CaZnGeSe3 (P-6)

This crystal was modelled from CaHgGeSe3 (P-6; itself a randomly generated crystal) by replacing Hg by Zn.

Method
The geometry is from PBE (our DFT code, 420 eV cutoff) under symmetry constraints. Values from the machine-learned potential PET-OMat-S and r2SCAN (our DFT code) follow a separate relaxation.

Computing times, on virtual CPUs of a shared Intel Xeon (Granite Rapids) server
Method | k-points | One run
PBE (our DFT code) | 6×6×8 | 29 s on 1 CPU
r2SCAN (our DFT code) | 6×6×8 | 36 s on 1 CPU
HSEsol (VASP) | 3×3×4 | not given
PET-OMat-S | n/a | under 1 s on 1 CPU
One run is the wall time to compute the 6-atom cell from scratch, at fixed geometry with those k-points, plus any analysis of its bands, orbitals and charges, which differs between methods.

A machine-learned potential finds that this structure, once disturbed, distorts and gains at least 240 meV per atom.

Properties
Method | Formation energy (eV/atom) | Volume per atom (Å³) | Highest TO phonon at Γ (cm⁻¹)
PBE | −0.614 | 25.31 | 176
PET-OMat-S | −0.609 | 25.49 | 174
r2SCAN | n/a | 24.67 | 186

It has no band gap in PBE.

Stability
At 0 K, PBE finds it unstable, with imaginary vibration at the zone centre (down to 130i cm⁻¹).

Structure
data_CaZnGeSe3
_symmetry_space_group_name_H-M 'P-6'
_symmetry_Int_Tables_number 174
_cell_length_a 6.907
_cell_length_b 6.907
_cell_length_c 3.676
_cell_angle_alpha 90
_cell_angle_beta 90
_cell_angle_gamma 120
loop_
_atom_site_label
_atom_site_fract_x
_atom_site_fract_y
_atom_site_fract_z
Ca1 0 0 0.5
Ge1 0.6667 0.3333 0
Se1 0.3064 0.3634 0
Zn1 0.3333 0.6667 0.5

Ca has 6 Se at 2.97 Å; Zn has 6 Se at 2.72 Å; Ge has 3 Se at 2.60 Å.